Relaxed structures: P-3m1 Pr2O2Se(0001) on R-3m Sb2Te2Se(0001)

1 cell of Pr2O2Se(0001) on 1 of Sb2Te2Se(0001), with [2-1-10] along [1-210]; the film is strained by +4.2% and +4.2% in the plane and −3.6% along its normal. The learned potential PET-MAD placed the film on the substrate, for up to three pairs of terminations. DFT then relaxed up to 6 Å on each side of the interface, with the rest of the substrate held and the rest of the film rigid, and the same atoms of each slab alone.

The interface (6 O, 6 Pr, 6 Sb, 6 Se and 6 Te atoms), relaxed in r2SCAN+rVV10:
30
Lattice="4.1991 0 0 -2.0995 3.6365 0 0 0 64" pbc="T T F"
Te -2.095 3.635 7.665
Sb 2.103 1.214 9.389
Se 0.006 2.427 11.185
Sb 0 0 12.979
Te 2.099 1.212 14.713
Te 0 2.424 17.822
Sb 0 0 19.557
Se 2.099 1.212 21.338
Sb 0 2.424 23.119
Te 0 0 24.854
Te 2.099 1.212 27.963
Sb 0 2.424 29.697
Se 4.195 0.004 31.49
Sb 2.079 1.218 33.277
Te -0.013 2.431 35.019
O 0.027 0.015 37.544
Pr 2.128 1.228 38.027
Se 0.028 2.44 40.011
Pr 0.027 0.017 41.981
O 2.127 1.228 42.57
O 0.028 0.016 44.302
Pr 2.128 1.228 44.882
Se 0.028 2.44 46.848
Pr 0.028 0.016 48.814
O 2.127 1.228 49.395
O 0.028 0.016 51.127
Pr 2.128 1.228 51.708
Se 0.026 2.442 53.739
Pr 0.024 0.015 55.765
O 2.124 1.226 56.275

The strained slab of P-3m1 Pr2O2Se(0001) alone (6 O, 6 Pr and 3 Se atoms), relaxed in r2SCAN+rVV10:
15
Lattice="4.1991 0 0 -2.0995 3.6365 0 0 0 32" pbc="T T F"
O 0.029 0.017 6.665
Pr 2.123 1.242 7.185
Se 0.025 2.449 9.17
Pr 0.025 0.023 11.144
O 2.125 1.236 11.733
O 0.025 0.024 13.465
Pr 2.125 1.235 14.046
Se 0.025 2.447 16.012
Pr 0.025 0.023 17.977
O 2.125 1.236 18.558
O 0.025 0.024 20.29
Pr 2.125 1.235 20.871
Se 0.024 2.45 22.902
Pr 0.022 0.022 24.928
O 2.122 1.233 25.439
